Relaxed structures from a DFT study of these cases:
- a 2-atom Bi cluster on Si(100)-(2×1), with one H on each dimer atom
- a single Bi adatom on Si(100)-(2×1), with one H on each dimer atom
- a 3-atom Bi cluster on Si(100)-(2×1), with one H on each dimer atom
- a 4-atom Bi cluster on Si(100)-(2×1), with one H on each dimer atom
- a 5-atom Bi cluster on Si(100)-(2×1), with one H on each dimer atom
- a 6-atom Bi cluster on Si(100)-(2×1), with one H on each dimer atom

They can include metastable forms and reference structures, such as a clean host or a free molecule. Learned potentials proposed many of the starting structures, and made any amorphous part.

A slab (Bi2H24Si56), relaxed in rev-vdW-DF2 with the first 32 atoms held:
82
Lattice="10.8715 0 0 0 10.8715 0 0 0 28.8" pbc="T T F"
H 0.804 0.807 2.006
H 6.238 0.805 2
H 1.911 1.913 2.006
H 7.349 1.916 2
H 3.522 3.525 2.006
H 8.956 3.523 2
H 4.629 4.631 2.006
H 10.066 4.633 2
H 0.802 6.241 2
H 6.24 6.243 2.006
H 7.347 7.349 2.006
H 1.913 7.351 2
H 3.52 8.959 2
H 8.958 8.961 2.006
H 4.631 10.069 2
H 10.064 10.067 2.006
Si -0.001 0.001 2.928
Si 5.434 0.001 2.928
Si 2.716 2.719 2.928
Si 8.152 2.719 2.928
Si -0.001 5.437 2.928
Si 5.434 5.437 2.928
Si 2.716 8.155 2.928
Si 8.152 8.155 2.928
Si 4.076 1.36 4.287
Si 9.511 1.36 4.287
Si 1.358 4.078 4.287
Si 6.793 4.078 4.287
Si 4.076 6.796 4.287
Si 9.511 6.796 4.287
Si 1.358 9.514 4.287
Si 6.793 9.514 4.287
Si 8.13 0.025 5.653
Si 5.458 2.696 5.654
Si 10.846 2.742 5.653
Si 8.175 5.413 5.653
Si 2.696 5.46 5.654
Si 0.021 8.134 5.653
Si 5.412 8.176 5.654
Si 2.738 10.85 5.654
Si 1.355 1.359 6.938
Si 4.079 4.079 6.938
Si 6.793 6.793 6.938
Si 9.512 9.517 6.938
Si 6.795 1.362 7.102
Si 9.51 4.076 7.102
Si 1.358 6.797 7.099
Si 4.075 9.513 7.099
Si 10.867 0.004 8.268
Si 2.716 2.719 8.256
Si 5.437 5.434 8.268
Si 8.152 8.155 8.256
Si 5.434 0.001 8.505
Si 8.152 2.719 8.516
Si 10.87 5.437 8.505
Si 2.716 8.155 8.509
Si 9.585 1.287 9.773
Si 3.998 1.433 9.753
Si 1.435 4.005 9.753
Si 6.72 4.151 9.773
Si 4.15 6.721 9.762
Si 9.438 6.873 9.753
Si 6.867 9.436 9.753
Si 1.283 9.589 9.762
Si 2.215 0.505 10.988
Si 0.512 2.218 10.985
Si 4.921 3.22 10.985
Si 3.218 4.933 10.988
Si 7.651 5.951 10.985
Si 5.938 7.653 10.988
Si 10.366 8.657 10.988
Si 8.654 10.359 10.985
H 2.601 0.125 12.39
H 0.144 2.615 12.39
H 5.288 2.823 12.39
H 2.832 5.313 12.39
H 8.049 5.583 12.39
H 5.559 8.04 12.391
H 10.746 8.27 12.39
H 8.256 10.727 12.39
Bi 9.09 1.776 14.678
Bi 7.215 3.662 14.674

A slab (Bi2H24Si56), relaxed in PBEsol with the first 32 atoms held:
82
Lattice="10.8715 0 0 0 10.8715 0 0 0 28.8" pbc="T T F"
H 0.804 0.807 2.006
H 6.238 0.805 2
H 1.911 1.913 2.006
H 7.349 1.916 2
H 3.522 3.525 2.006
H 8.956 3.523 2
H 4.629 4.631 2.006
H 10.066 4.633 2
H 0.802 6.241 2
H 6.24 6.243 2.006
H 7.347 7.349 2.006
H 1.913 7.351 2
H 3.52 8.959 2
H 8.958 8.961 2.006
H 4.631 10.069 2
H 10.064 10.067 2.006
Si -0.001 0.001 2.928
Si 5.434 0.001 2.928
Si 2.716 2.719 2.928
Si 8.152 2.719 2.928
Si -0.001 5.437 2.928
Si 5.434 5.437 2.928
Si 2.716 8.155 2.928
Si 8.152 8.155 2.928
Si 4.076 1.36 4.287
Si 9.511 1.36 4.287
Si 1.358 4.078 4.287
Si 6.793 4.078 4.287
Si 4.076 6.796 4.287
Si 9.511 6.796 4.287
Si 1.358 9.514 4.287
Si 6.793 9.514 4.287
Si 8.127 0.025 5.64
Si 5.458 2.694 5.64
Si 10.847 2.743 5.64
Si 8.176 5.414 5.64
Si 2.693 5.46 5.64
Si 0.022 8.131 5.64
Si 5.411 8.18 5.64
Si 2.742 10.849 5.64
Si 1.361 1.361 6.911
Si 4.074 4.075 6.911
Si 6.795 6.799 6.911
Si 9.508 9.513 6.911
Si 6.79 1.357 7.079
Si 9.511 4.077 7.076
Si 1.358 6.797 7.076
Si 4.079 9.517 7.079
Si 10.87 0.001 8.219
Si 2.72 2.716 8.231
Si 5.434 5.437 8.219
Si 8.149 8.158 8.231
Si 5.434 0.001 8.485
Si 8.15 2.716 8.469
Si 10.87 5.437 8.47
Si 2.719 8.158 8.469
Si 9.586 1.285 9.704
Si 4.002 1.434 9.731
Si 1.431 4.004 9.707
Si 6.718 4.153 9.704
Si 4.151 6.721 9.704
Si 9.438 6.869 9.707
Si 6.867 9.44 9.73
Si 1.283 9.589 9.704
Si 2.188 0.518 10.92
Si 0.497 2.218 10.919
Si 4.918 3.249 10.92
Si 3.218 4.938 10.919
Si 7.651 5.936 10.919
Si 5.952 7.626 10.919
Si 10.371 8.656 10.919
Si 8.681 10.356 10.919
H 2.549 0.139 12.337
H 0.12 2.588 12.328
H 5.297 2.89 12.338
H 2.847 5.315 12.327
H 8.021 5.559 12.328
H 5.573 7.987 12.337
H 10.748 8.286 12.327
H 8.32 10.734 12.337
Bi 5.437 0.009 13.053
Bi 5.5 0.124 15.694

A slab (Bi2H24Si56), relaxed in rev-vdW-DF2 with the first 32 atoms held:
82
Lattice="10.8715 0 0 0 10.8715 0 0 0 28.8" pbc="T T F"
H 0.804 0.807 2.006
H 6.238 0.805 2
H 1.911 1.913 2.006
H 7.349 1.916 2
H 3.522 3.525 2.006
H 8.956 3.523 2
H 4.629 4.631 2.006
H 10.066 4.633 2
H 0.802 6.241 2
H 6.24 6.243 2.006
H 7.347 7.349 2.006
H 1.913 7.351 2
H 3.52 8.959 2
H 8.958 8.961 2.006
H 4.631 10.069 2
H 10.064 10.067 2.006
Si -0.001 0.001 2.928
Si 5.434 0.001 2.928
Si 2.716 2.719 2.928
Si 8.152 2.719 2.928
Si -0.001 5.437 2.928
Si 5.434 5.437 2.928
Si 2.716 8.155 2.928
Si 8.152 8.155 2.928
Si 4.076 1.36 4.287
Si 9.511 1.36 4.287
Si 1.358 4.078 4.287
Si 6.793 4.078 4.287
Si 4.076 6.796 4.287
Si 9.511 6.796 4.287
Si 1.358 9.514 4.287
Si 6.793 9.514 4.287
Si 8.127 0.023 5.654
Si 5.457 2.694 5.654
Si 10.849 2.741 5.653
Si 8.174 5.416 5.653
Si 2.695 5.458 5.653
Si 0.02 8.133 5.653
Si 5.412 8.18 5.654
Si 2.742 10.851 5.653
Si 1.362 1.361 6.938
Si 4.074 4.074 6.938
Si 6.795 6.8 6.938
Si 9.507 9.513 6.938
Si 6.788 1.355 7.103
Si 9.51 4.077 7.097
Si 1.359 6.798 7.097
Si 4.081 9.519 7.103
Si 10.87 0.001 8.255
Si 2.721 2.715 8.27
Si 5.434 5.437 8.255
Si 8.148 8.159 8.27
Si 5.434 0.001 8.527
Si 8.149 2.715 8.502
Si 10.87 5.437 8.5
Si 2.721 8.159 8.502
Si 9.585 1.285 9.751
Si 4 1.435 9.787
Si 1.429 4.007 9.755
Si 6.718 4.152 9.75
Si 4.151 6.723 9.751
Si 9.44 6.867 9.755
Si 6.869 9.438 9.787
Si 1.284 9.589 9.751
Si 2.188 0.512 10.987
Si 0.489 2.225 10.982
Si 4.923 3.248 10.987
Si 3.21 4.947 10.981
Si 7.659 5.927 10.982
Si 5.946 7.626 10.988
Si 10.38 8.648 10.981
Si 8.681 10.361 10.987
H 2.532 0.122 12.4
H 0.102 2.606 12.383
H 5.314 2.904 12.399
H 2.83 5.333 12.383
H 8.039 5.54 12.383
H 5.556 7.971 12.4
H 10.767 8.268 12.383
H 8.337 10.752 12.399
Bi 5.438 0.008 13.372
Bi 5.508 0.141 16.025

A slab (Bi3H24Si56, net moment 1 μB), relaxed in r2SCAN+rVV10 with the first 32 atoms held:
83
Lattice="10.8715 0 0 0 10.8715 0 0 0 28.8" pbc="T T F"
H 0.804 0.807 2.006
H 6.238 0.805 2
H 1.911 1.913 2.006
H 7.349 1.916 2
H 3.522 3.525 2.006
H 8.956 3.523 2
H 4.629 4.631 2.006
H 10.066 4.633 2
H 0.802 6.241 2
H 6.24 6.243 2.006
H 7.347 7.349 2.006
H 1.913 7.351 2
H 3.52 8.959 2
H 8.958 8.961 2.006
H 4.631 10.069 2
H 10.064 10.067 2.006
Si -0.001 0.001 2.928
Si 5.434 0.001 2.928
Si 2.716 2.719 2.928
Si 8.152 2.719 2.928
Si -0.001 5.437 2.928
Si 5.434 5.437 2.928
Si 2.716 8.155 2.928
Si 8.152 8.155 2.928
Si 4.076 1.36 4.287
Si 9.511 1.36 4.287
Si 1.358 4.078 4.287
Si 6.793 4.078 4.287
Si 4.076 6.796 4.287
Si 9.511 6.796 4.287
Si 1.358 9.514 4.287
Si 6.793 9.514 4.287
Si 8.129 0.022 5.647
Si 5.457 2.695 5.647
Si 10.847 2.745 5.644
Si 8.176 5.415 5.646
Si 2.693 5.459 5.647
Si 0.019 8.132 5.647
Si 5.414 8.177 5.645
Si 2.742 10.85 5.645
Si 1.36 1.364 6.912
Si 4.074 4.075 6.918
Si 6.795 6.796 6.919
Si 9.509 9.512 6.922
Si 6.793 1.359 7.087
Si 9.511 4.079 7.086
Si 1.355 6.795 7.085
Si 4.079 9.514 7.083
Si 0.001 0.008 8.224
Si 2.716 2.718 8.238
Si 5.435 5.434 8.231
Si 8.15 8.152 8.245
Si 5.435 0 8.493
Si 8.153 2.72 8.488
Si 10.868 5.436 8.495
Si 2.719 8.154 8.479
Si 9.589 1.284 9.72
Si 3.999 1.434 9.732
Si 1.43 3.999 9.731
Si 6.718 4.154 9.725
Si 4.148 6.718 9.717
Si 9.434 6.869 9.741
Si 6.866 9.437 9.738
Si 1.288 9.596 9.707
Si 2.207 0.503 10.95
Si 4.929 3.227 10.948
Si 3.223 4.931 10.946
Si 10.378 8.671 10.934
Si 8.666 10.366 10.946
Si 0.502 2.208 10.953
Si 7.639 5.941 10.961
Si 5.93 7.644 10.952
H 2.582 0.112 12.342
H 0.118 2.585 12.347
H 5.311 2.85 12.343
H 2.847 5.318 12.34
H 5.509 8.018 12.337
H 10.82 8.293 12.314
H 8.294 10.796 12.334
H 8.009 5.536 12.351
Bi 7.907 8.272 14.501
Bi 8.786 0.188 15.179
Bi 10.646 8.925 15.188

A slab (Bi3H24Si56, net moment 1 μB), relaxed in r2SCAN+rVV10 with the first 32 atoms held:
83
Lattice="10.8715 0 0 0 10.8715 0 0 0 28.8" pbc="T T F"
H 0.804 0.807 2.006
H 6.238 0.805 2
H 1.911 1.913 2.006
H 7.349 1.916 2
H 3.522 3.525 2.006
H 8.956 3.523 2
H 4.629 4.631 2.006
H 10.066 4.633 2
H 0.802 6.241 2
H 6.24 6.243 2.006
H 7.347 7.349 2.006
H 1.913 7.351 2
H 3.52 8.959 2
H 8.958 8.961 2.006
H 4.631 10.069 2
H 10.064 10.067 2.006
Si -0.001 0.001 2.928
Si 5.434 0.001 2.928
Si 2.716 2.719 2.928
Si 8.152 2.719 2.928
Si -0.001 5.437 2.928
Si 5.434 5.437 2.928
Si 2.716 8.155 2.928
Si 8.152 8.155 2.928
Si 4.076 1.36 4.287
Si 9.511 1.36 4.287
Si 1.358 4.078 4.287
Si 6.793 4.078 4.287
Si 4.076 6.796 4.287
Si 9.511 6.796 4.287
Si 1.358 9.514 4.287
Si 6.793 9.514 4.287
Si 8.13 0.022 5.645
Si 5.455 2.697 5.647
Si 10.848 2.745 5.645
Si 8.176 5.415 5.646
Si 2.692 5.459 5.646
Si 0.021 8.13 5.646
Si 5.414 8.177 5.646
Si 2.74 10.852 5.646
Si 1.36 1.367 6.917
Si 4.071 4.077 6.92
Si 6.797 6.797 6.921
Si 9.509 9.509 6.917
Si 6.794 1.36 7.081
Si 9.515 4.083 7.086
Si 1.354 6.79 7.086
Si 4.076 9.513 7.082
Si 10.87 0.003 8.222
Si 2.713 2.723 8.247
Si 5.433 5.437 8.231
Si 8.158 8.151 8.245
Si 5.436 0.001 8.483
Si 8.154 2.722 8.481
Si 10.87 5.436 8.504
Si 2.716 8.15 8.48
Si 9.585 1.284 9.712
Si 4.006 1.433 9.725
Si 6.719 4.153 9.717
Si 4.15 6.721 9.722
Si 6.866 9.44 9.725
Si 1.285 9.589 9.706
Si 1.43 4.004 9.754
Si 9.44 6.869 9.751
Si 2.219 0.492 10.937
Si 0.509 2.184 10.941
Si 4.939 3.221 10.946
Si 7.632 5.943 10.946
Si 5.935 7.652 10.946
Si 10.365 8.685 10.936
Si 8.654 10.377 10.94
Si 3.239 4.929 10.952
H 2.589 0.106 12.332
H 0.121 2.509 12.348
H 5.323 2.845 12.339
H 5.555 8.026 12.342
H 10.768 8.349 12.334
H 8.284 10.759 12.336
H 2.89 5.315 12.355
H 7.967 5.55 12.352
Bi 0.03 5.154 13.757
Bi 8.349 5.561 15.299
Bi 10.35 7.569 15.26

A slab (Bi3H24Si56, net moment 1 μB), relaxed in r2SCAN+rVV10 with the first 32 atoms held:
83
Lattice="10.8715 0 0 0 10.8715 0 0 0 28.8" pbc="T T F"
H 0.804 0.807 2.006
H 6.238 0.805 2
H 1.911 1.913 2.006
H 7.349 1.916 2
H 3.522 3.525 2.006
H 8.956 3.523 2
H 4.629 4.631 2.006
H 10.066 4.633 2
H 0.802 6.241 2
H 6.24 6.243 2.006
H 7.347 7.349 2.006
H 1.913 7.351 2
H 3.52 8.959 2
H 8.958 8.961 2.006
H 4.631 10.069 2
H 10.064 10.067 2.006
Si -0.001 0.001 2.928
Si 5.434 0.001 2.928
Si 2.716 2.719 2.928
Si 8.152 2.719 2.928
Si -0.001 5.437 2.928
Si 5.434 5.437 2.928
Si 2.716 8.155 2.928
Si 8.152 8.155 2.928
Si 4.076 1.36 4.287
Si 9.511 1.36 4.287
Si 1.358 4.078 4.287
Si 6.793 4.078 4.287
Si 4.076 6.796 4.287
Si 9.511 6.796 4.287
Si 1.358 9.514 4.287
Si 6.793 9.514 4.287
Si 8.131 0.024 5.647
Si 5.457 2.7 5.647
Si 10.848 2.74 5.647
Si 8.172 5.415 5.646
Si 2.695 5.461 5.648
Si 0.025 8.133 5.646
Si 5.41 8.177 5.647
Si 2.739 10.847 5.645
Si 1.356 1.354 6.918
Si 4.078 4.083 6.923
Si 6.788 6.794 6.921
Si 9.517 9.515 6.918
Si 6.792 1.361 7.083
Si 9.511 4.08 7.081
Si 1.362 6.8 7.088
Si 4.069 9.508 7.086
Si 2.717 2.715 8.228
Si 8.156 8.154 8.226
Si 0.001 10.87 8.245
Si 5.428 5.445 8.252
Si 8.152 2.723 8.484
Si 0 5.44 8.482
Si 2.716 8.155 8.507
Si 5.43 10.87 8.479
Si 9.583 1.291 9.724
Si 4.002 1.432 9.72
Si 1.431 4.001 9.711
Si 6.721 4.152 9.729
Si 9.436 6.87 9.721
Si 6.868 9.439 9.706
Si 4.147 6.728 9.763
Si 1.281 9.587 9.752
Si 0.5 2.223 10.944
Si 4.932 3.216 10.944
Si 3.22 4.908 10.944
Si 7.652 5.942 10.948
Si 10.337 8.669 10.948
Si 8.641 10.376 10.936
Si 2.207 0.524 10.95
Si 5.963 7.658 10.952
H 0.127 2.608 12.338
H 5.301 2.839 12.342
H 2.819 5.221 12.347
H 8.034 5.571 12.344
H 5.641 8.068 12.349
H 8.254 10.748 12.33
H 2.592 0.175 12.353
H 10.672 8.291 12.355
Bi 2.629 8.075 13.555
Bi 4.212 5.949 14.989
Bi 1.494 6.525 15.682

A slab (Bi3H24Si56, net moment 1 μB), relaxed in r2SCAN+rVV10 with the first 32 atoms held:
83
Lattice="10.8715 0 0 0 10.8715 0 0 0 28.8" pbc="T T F"
H 0.804 0.807 2.006
H 6.238 0.805 2
H 1.911 1.913 2.006
H 7.349 1.916 2
H 3.522 3.525 2.006
H 8.956 3.523 2
H 4.629 4.631 2.006
H 10.066 4.633 2
H 0.802 6.241 2
H 6.24 6.243 2.006
H 7.347 7.349 2.006
H 1.913 7.351 2
H 3.52 8.959 2
H 8.958 8.961 2.006
H 4.631 10.069 2
H 10.064 10.067 2.006
Si -0.001 0.001 2.928
Si 5.434 0.001 2.928
Si 2.716 2.719 2.928
Si 8.152 2.719 2.928
Si -0.001 5.437 2.928
Si 5.434 5.437 2.928
Si 2.716 8.155 2.928
Si 8.152 8.155 2.928
Si 4.076 1.36 4.287
Si 9.511 1.36 4.287
Si 1.358 4.078 4.287
Si 6.793 4.078 4.287
Si 4.076 6.796 4.287
Si 9.511 6.796 4.287
Si 1.358 9.514 4.287
Si 6.793 9.514 4.287
Si 8.129 0.029 5.644
Si 5.458 2.698 5.648
Si 10.842 2.743 5.644
Si 8.174 5.413 5.648
Si 2.7 5.459 5.647
Si 0.022 8.133 5.646
Si 5.413 8.172 5.647
Si 2.739 10.849 5.646
Si 1.35 1.359 6.913
Si 4.082 4.081 6.925
Si 6.79 6.789 6.925
Si 9.512 9.521 6.913
Si 6.797 1.365 7.087
Si 9.506 4.074 7.087
Si 1.362 6.795 7.082
Si 4.076 9.509 7.082
Si 10.869 0.002 8.24
Si 2.706 2.722 8.222
Si 8.149 8.165 8.222
Si 5.446 5.426 8.262
Si 5.436 -0.001 8.478
Si 8.151 2.721 8.506
Si 0 5.435 8.478
Si 2.721 8.15 8.49
Si 9.587 1.284 9.741
Si 3.991 1.431 9.695
Si 1.43 4.004 9.723
Si 4.153 6.718 9.739
Si 9.441 6.88 9.695
Si 6.867 9.441 9.723
Si 1.286 9.585 9.725
Si 6.727 4.144 9.778
Si 2.22 0.504 10.938
Si 0.518 2.209 10.948
Si 4.901 3.2 10.946
Si 7.67 5.971 10.946
Si 10.367 8.652 10.939
Si 8.662 10.354 10.949
Si 3.218 4.925 10.952
Si 5.946 7.654 10.952
H 2.612 0.133 12.331
H 0.157 2.589 12.349
H 5.197 2.746 12.336
H 2.837 5.293 12.349
H 8.124 5.673 12.336
H 5.577 8.035 12.349
H 10.739 8.26 12.331
H 8.282 10.715 12.349
Bi 8.074 2.813 13.701
Bi 6.033 4.846 14.586
Bi 7.603 3.377 16.472

A slab (Bi3H24Si56, net moment 1 μB), relaxed in r2SCAN+rVV10 with the first 32 atoms held:
83
Lattice="10.8715 0 0 0 10.8715 0 0 0 28.8" pbc="T T F"
H 0.804 0.807 2.006
H 6.238 0.805 2
H 1.911 1.913 2.006
H 7.349 1.916 2
H 3.522 3.525 2.006
H 8.956 3.523 2
H 4.629 4.631 2.006
H 10.066 4.633 2
H 0.802 6.241 2
H 6.24 6.243 2.006
H 7.347 7.349 2.006
H 1.913 7.351 2
H 3.52 8.959 2
H 8.958 8.961 2.006
H 4.631 10.069 2
H 10.064 10.067 2.006
Si -0.001 0.001 2.928
Si 5.434 0.001 2.928
Si 2.716 2.719 2.928
Si 8.152 2.719 2.928
Si -0.001 5.437 2.928
Si 5.434 5.437 2.928
Si 2.716 8.155 2.928
Si 8.152 8.155 2.928
Si 4.076 1.36 4.287
Si 9.511 1.36 4.287
Si 1.358 4.078 4.287
Si 6.793 4.078 4.287
Si 4.076 6.796 4.287
Si 9.511 6.796 4.287
Si 1.358 9.514 4.287
Si 6.793 9.514 4.287
Si 8.128 0.024 5.644
Si 5.458 2.694 5.643
Si 10.846 2.745 5.641
Si 8.176 5.414 5.643
Si 2.693 5.46 5.644
Si 0.02 8.132 5.643
Si 5.413 8.178 5.642
Si 2.742 10.849 5.642
Si 1.36 1.364 6.91
Si 4.075 4.076 6.917
Si 6.795 6.795 6.918
Si 9.509 9.512 6.92
Si 6.793 1.36 7.087
Si 9.511 4.079 7.086
Si 1.355 6.795 7.085
Si 4.079 9.514 7.083
Si 0.001 0.007 8.221
Si 2.716 2.718 8.234
Si 5.435 5.434 8.229
Si 8.15 8.153 8.24
Si 5.435 0 8.489
Si 8.152 2.72 8.485
Si 10.868 5.437 8.49
Si 2.718 8.155 8.477
Si 9.592 1.281 9.718
Si 3.997 1.437 9.729
Si 1.432 3.997 9.729
Si 6.716 4.157 9.726
Si 4.15 6.715 9.716
Si 9.431 6.872 9.738
Si 6.869 9.435 9.735
Si 1.285 9.598 9.707
Si 2.206 0.506 10.945
Si 0.503 2.207 10.948
Si 4.927 3.228 10.944
Si 3.223 4.93 10.941
Si 5.931 7.645 10.947
Si 10.375 8.671 10.929
Si 8.666 10.364 10.94
Si 7.639 5.945 10.958
H 2.58 0.116 12.338
H 0.121 2.583 12.342
H 5.306 2.852 12.339
H 2.849 5.314 12.335
H 8.01 5.547 12.349
H 5.513 8.019 12.332
H 10.811 8.29 12.31
H 8.294 10.793 12.328
Bi 7.876 8.344 14.527
Bi 8.834 0.25 15.151
Bi 10.629 8.921 15.19

A slab (Bi3H24Si56, net moment 1 μB), relaxed in r2SCAN+rVV10 with the first 32 atoms held:
83
Lattice="10.8715 0 0 0 10.8715 0 0 0 28.8" pbc="T T F"
H 0.804 0.807 2.006
H 6.238 0.805 2
H 1.911 1.913 2.006
H 7.349 1.916 2
H 3.522 3.525 2.006
H 8.956 3.523 2
H 4.629 4.631 2.006
H 10.066 4.633 2
H 0.802 6.241 2
H 6.24 6.243 2.006
H 7.347 7.349 2.006
H 1.913 7.351 2
H 3.52 8.959 2
H 8.958 8.961 2.006
H 4.631 10.069 2
H 10.064 10.067 2.006
Si -0.001 0.001 2.928
Si 5.434 0.001 2.928
Si 2.716 2.719 2.928
Si 8.152 2.719 2.928
Si -0.001 5.437 2.928
Si 5.434 5.437 2.928
Si 2.716 8.155 2.928
Si 8.152 8.155 2.928
Si 4.076 1.36 4.287
Si 9.511 1.36 4.287
Si 1.358 4.078 4.287
Si 6.793 4.078 4.287
Si 4.076 6.796 4.287
Si 9.511 6.796 4.287
Si 1.358 9.514 4.287
Si 6.793 9.514 4.287
Si 8.13 0.024 5.643
Si 5.457 2.698 5.644
Si 10.848 2.741 5.644
Si 8.175 5.413 5.644
Si 2.694 5.461 5.644
Si 0.024 8.131 5.643
Si 5.41 8.178 5.644
Si 2.739 10.849 5.644
Si 1.357 1.358 6.92
Si 4.075 4.08 6.92
Si 6.789 6.794 6.917
Si 9.516 9.515 6.914
Si 6.794 1.361 7.082
Si 9.512 4.078 7.084
Si 1.36 6.796 7.086
Si 4.071 9.511 7.085
Si 2.717 2.718 8.233
Si 5.43 5.439 8.241
Si 8.155 8.154 8.221
Si 0.001 10.869 8.238
Si 5.431 0.003 8.477
Si 8.153 2.719 8.484
Si 0.003 5.435 8.484
Si 2.714 8.154 8.494
Si 9.588 1.286 9.726
Si 3.999 1.433 9.723
Si 1.436 3.999 9.728
Si 6.717 4.15 9.726
Si 4.145 6.719 9.743
Si 9.435 6.871 9.715
Si 6.873 9.442 9.705
Si 1.28 9.587 9.739
Si 2.213 0.507 10.947
Si 0.507 2.21 10.947
Si 4.931 3.216 10.947
Si 7.652 5.94 10.937
Si 5.959 7.649 10.919
Si 10.345 8.666 10.937
Si 8.648 10.372 10.938
Si 3.226 4.918 10.955
H 2.603 0.148 12.348
H 0.132 2.589 12.342
H 5.309 2.836 12.341
H 8.026 5.577 12.337
H 5.615 8.049 12.322
H 10.69 8.285 12.341
H 8.262 10.74 12.333
H 2.847 5.275 12.356
Bi 2.242 7.959 14.102
Bi 4.959 8.348 14.968
Bi 3.199 10.578 15.237

A slab (Bi3H24Si56, net moment 1 μB), relaxed in r2SCAN+rVV10 with the first 32 atoms held:
83
Lattice="10.8715 0 0 0 10.8715 0 0 0 28.8" pbc="T T F"
H 0.804 0.807 2.006
H 6.238 0.805 2
H 1.911 1.913 2.006
H 7.349 1.916 2
H 3.522 3.525 2.006
H 8.956 3.523 2
H 4.629 4.631 2.006
H 10.066 4.633 2
H 0.802 6.241 2
H 6.24 6.243 2.006
H 7.347 7.349 2.006
H 1.913 7.351 2
H 3.52 8.959 2
H 8.958 8.961 2.006
H 4.631 10.069 2
H 10.064 10.067 2.006
Si -0.001 0.001 2.928
Si 5.434 0.001 2.928
Si 2.716 2.719 2.928
Si 8.152 2.719 2.928
Si -0.001 5.437 2.928
Si 5.434 5.437 2.928
Si 2.716 8.155 2.928
Si 8.152 8.155 2.928
Si 4.076 1.36 4.287
Si 9.511 1.36 4.287
Si 1.358 4.078 4.287
Si 6.793 4.078 4.287
Si 4.076 6.796 4.287
Si 9.511 6.796 4.287
Si 1.358 9.514 4.287
Si 6.793 9.514 4.287
Si 8.128 0.026 5.647
Si 5.459 2.694 5.647
Si 10.845 2.74 5.642
Si 8.173 5.412 5.642
Si 2.696 5.458 5.644
Si 0.019 8.134 5.643
Si 5.414 8.18 5.642
Si 2.742 10.852 5.642
Si 1.358 1.36 6.916
Si 4.078 4.076 6.922
Si 6.794 6.796 6.917
Si 9.509 9.516 6.922
Si 6.794 1.36 7.094
Si 9.496 4.063 7.08
Si 1.358 6.796 7.077
Si 4.091 9.529 7.08
Si 10.869 0.007 8.236
Si 2.718 2.714 8.236
Si 5.44 5.436 8.236
Si 8.147 8.156 8.236
Si 5.443 0.009 8.508
Si 8.145 2.711 8.508
Si 10.858 5.424 8.456
Si 2.729 8.168 8.457
Si 1.413 4.004 9.7
Si 4.151 6.741 9.701
Si 9.437 6.852 9.701
Si 1.302 9.589 9.701
Si 9.587 1.275 9.752
Si 4 1.445 9.752
Si 6.709 4.153 9.752
Si 6.879 9.439 9.752
Si 2.204 0.504 10.945
Si 0.512 2.217 10.945
Si 4.863 3.291 10.941
Si 3.171 4.983 10.904
Si 7.65 5.951 10.945
Si 5.937 7.642 10.945
Si 10.417 8.609 10.904
Si 8.725 10.301 10.942
H 2.558 0.117 12.345
H 0.159 2.604 12.346
H 2.796 5.359 12.3
H 8.038 5.597 12.346
H 5.55 7.996 12.346
H 10.792 8.234 12.3
H 5.137 3.016 12.383
H 8.45 10.575 12.383
Bi 5.726 0.293 13.33
Bi 7.863 2.431 13.327
Bi 6.79 1.368 15.76

A slab (Bi3H24Si56, net moment 1 μB), relaxed in r2SCAN+rVV10 with the first 32 atoms held:
83
Lattice="10.8715 0 0 0 10.8715 0 0 0 28.8" pbc="T T F"
H 0.804 0.807 2.006
H 6.238 0.805 2
H 1.911 1.913 2.006
H 7.349 1.916 2
H 3.522 3.525 2.006
H 8.956 3.523 2
H 4.629 4.631 2.006
H 10.066 4.633 2
H 0.802 6.241 2
H 6.24 6.243 2.006
H 7.347 7.349 2.006
H 1.913 7.351 2
H 3.52 8.959 2
H 8.958 8.961 2.006
H 4.631 10.069 2
H 10.064 10.067 2.006
Si -0.001 0.001 2.928
Si 5.434 0.001 2.928
Si 2.716 2.719 2.928
Si 8.152 2.719 2.928
Si -0.001 5.437 2.928
Si 5.434 5.437 2.928
Si 2.716 8.155 2.928
Si 8.152 8.155 2.928
Si 4.076 1.36 4.287
Si 9.511 1.36 4.287
Si 1.358 4.078 4.287
Si 6.793 4.078 4.287
Si 4.076 6.796 4.287
Si 9.511 6.796 4.287
Si 1.358 9.514 4.287
Si 6.793 9.514 4.287
Si 8.128 0.03 5.642
Si 5.459 2.698 5.645
Si 10.841 2.743 5.641
Si 8.174 5.412 5.645
Si 2.699 5.459 5.644
Si 0.023 8.132 5.643
Si 5.413 8.172 5.646
Si 2.74 10.849 5.643
Si 1.351 1.36 6.91
Si 4.082 4.08 6.924
Si 6.788 6.784 6.927
Si 9.512 9.521 6.91
Si 6.799 1.368 7.088
Si 9.505 4.073 7.087
Si 1.362 6.794 7.08
Si 4.079 9.513 7.082
Si 10.869 0.003 8.234
Si 2.706 2.723 8.219
Si 8.148 8.164 8.216
Si 5.444 5.418 8.266
Si 5.436 0.009 8.476
Si 8.152 2.72 8.509
Si -0.001 5.433 8.473
Si 2.724 8.15 8.481
Si 9.592 1.282 9.741
Si 4.002 1.452 9.698
Si 1.433 4.004 9.72
Si 4.152 6.718 9.735
Si 9.44 6.881 9.69
Si 6.868 9.445 9.715
Si 1.289 9.586 9.713
Si 6.727 4.14 9.79
Si 2.226 0.505 10.921
Si 0.523 2.206 10.942
Si 3.222 4.92 10.944
Si 7.661 5.98 10.934
Si 5.943 7.662 10.941
Si 10.376 8.649 10.926
Si 8.671 10.344 10.933
Si 4.917 3.206 10.988
H 8.228 3.062 12.046
H 2.608 0.126 12.317
H 0.176 2.577 12.349
H 2.83 5.295 12.337
H 8.103 5.688 12.33
H 5.58 8.045 12.34
H 10.745 8.259 12.32
H 8.296 10.69 12.339
Bi 5.102 2.24 13.485
Bi 8.075 2.503 13.761
Bi 6.274 4.789 14.45
